Relaxed surfaces of SbGa29Ho15 (Cm)

Miller indices refer to the conventional cell with roughly a = 10.9 Å, b = 12.5 Å, c = 14.2 Å, beta = 108.0°. A slab's termination, or an adsorbate's site, needn't be the most stable one. Unless it was free, the lattice is the bulk crystal's, which may come from another functional.

A (001) slab with H added as an adsorbate (29 Ga, 1 H, 15 Ho and 1 Sb atoms), relaxed in RPBE with the first 33 atoms held:
46
Lattice="8.4592 0 0 -1.1734 8.3775 0 0 0 27.665" pbc="T T F"
Sb 0.008 0.01 6.296
Ga 4.947 2.48 6.623
Ga 1.769 5.244 6.623
Ho 2.061 2.37 7.198
Ho 7.285 5.26 7.245
Ho 4.199 7.944 7.245
Ga 4.198 4.827 7.285
Ga 7.19 1.981 7.678
Ga 0.964 7.396 7.678
Ga 3.271 0.542 9.284
Ga 0.083 3.315 9.284
Ga 5.205 5.985 9.374
Ho 0.065 0.075 9.866
Ho 5.259 2.916 9.914
Ho 2.158 5.613 9.914
Ga 2.077 2.388 10.411
Ga 7.354 5.212 10.361
Ga 4.142 8.006 10.361
Ga 6.435 0.914 12.143
Ga 0.013 6.499 12.143
Ga 3.215 3.696 12.176
Ho 3.296 0.524 12.606
Ho 0.062 3.337 12.606
Ho 5.317 6.114 12.599
Ga 0.137 0.158 13.04
Ga 5.385 2.941 13.063
Ga 2.165 5.741 13.063
Ga 1.229 1.413 14.851
Ga 6.487 4.219 14.854
Ga 3.278 7.01 14.854
Ho 6.514 0.983 15.332
Ho 3.29 3.783 15.341
Ho 0.07 6.587 15.332
Ga 3.397 0.667 15.825
Ga 0.176 3.444 15.858
Ga 5.401 6.208 15.881
Ga 4.412 1.852 17.883
Ga 6.325 7.435 17.917
Ho 1.308 1.341 17.975
Ho 6.533 4.239 17.992
Ga 1.239 4.475 17.95
Ho 3.184 7.097 17.983
Ga 0.188 6.687 18.322
Ga 6.818 1.378 18.525
Ga 3.657 4.195 18.525
H 1.193 7.858 19.145

A (001) slab with H added as an adsorbate (29 Ga, 1 H, 15 Ho and 1 Sb atoms), relaxed in RPBE with the first 33 atoms held:
46
Lattice="8.4592 0 0 -1.1734 8.3775 0 0 0 27.665" pbc="T T F"
Sb 0.008 0.01 6.296
Ga 4.947 2.48 6.623
Ga 1.769 5.244 6.623
Ho 2.061 2.37 7.198
Ho 7.285 5.26 7.245
Ho 4.199 7.944 7.245
Ga 4.198 4.827 7.285
Ga 7.19 1.981 7.678
Ga 0.964 7.396 7.678
Ga 3.271 0.542 9.284
Ga 0.083 3.315 9.284
Ga 5.205 5.985 9.374
Ho 0.065 0.075 9.866
Ho 5.259 2.916 9.914
Ho 2.158 5.613 9.914
Ga 2.077 2.388 10.411
Ga 7.354 5.212 10.361
Ga 4.142 8.006 10.361
Ga 6.435 0.914 12.143
Ga 0.013 6.499 12.143
Ga 3.215 3.696 12.176
Ho 3.296 0.524 12.606
Ho 0.062 3.337 12.606
Ho 5.317 6.114 12.599
Ga 0.137 0.158 13.04
Ga 5.385 2.941 13.063
Ga 2.165 5.741 13.063
Ga 1.229 1.413 14.851
Ga 6.487 4.219 14.854
Ga 3.278 7.01 14.854
Ho 6.514 0.983 15.332
Ho 3.29 3.783 15.341
Ho 0.07 6.587 15.332
Ga 0.218 3.49 15.74
Ga 3.372 0.655 15.873
Ga 5.398 6.189 15.906
Ga 1.377 4.813 17.734
Ga 6.546 7.462 17.814
Ga 4.412 1.931 17.86
Ho 1.216 1.617 17.962
Ho 6.716 4.222 17.974
Ho 3.402 7.193 18.01
Ga 6.759 1.301 18.487
Ga 3.807 4.306 18.475
Ga 0.491 7.12 18.481
H 0.428 3.704 18.763

A (001) slab (29 Ga, 15 Ho and 1 Sb atoms), relaxed in RPBE with the first 33 atoms held:
45
Lattice="8.4592 0 0 -1.1734 8.3775 0 0 0 27.665" pbc="T T F"
Sb 0.008 0.01 6.296
Ga 4.947 2.48 6.623
Ga 1.769 5.244 6.623
Ho 2.061 2.37 7.198
Ho 7.285 5.26 7.245
Ho 4.199 7.944 7.245
Ga 4.198 4.827 7.285
Ga 7.19 1.981 7.678
Ga 0.964 7.396 7.678
Ga 3.271 0.542 9.284
Ga 0.083 3.315 9.284
Ga 5.205 5.985 9.374
Ho 0.065 0.075 9.866
Ho 5.259 2.916 9.914
Ho 2.158 5.613 9.914
Ga 2.077 2.388 10.411
Ga 7.354 5.212 10.361
Ga 4.142 8.006 10.361
Ga 6.435 0.914 12.143
Ga 0.013 6.499 12.143
Ga 3.215 3.696 12.176
Ho 3.296 0.524 12.606
Ho 0.062 3.337 12.606
Ho 5.317 6.114 12.599
Ga 0.137 0.158 13.04
Ga 5.385 2.941 13.063
Ga 2.165 5.741 13.063
Ga 1.229 1.413 14.851
Ga 6.487 4.219 14.854
Ga 3.278 7.01 14.854
Ho 6.514 0.983 15.332
Ho 3.29 3.783 15.341
Ho 0.07 6.587 15.332
Ga 3.398 0.668 15.827
Ga 0.17 3.435 15.848
Ga 5.405 6.216 15.855
Ga 4.404 1.843 17.893
Ga 1.199 4.598 17.905
Ga 6.457 7.424 17.858
Ho 1.29 1.465 17.979
Ho 6.551 4.272 17.989
Ho 3.32 7.092 17.986
Ga 6.799 1.337 18.469
Ga 3.615 4.167 18.469
Ga 0.385 6.91 18.455
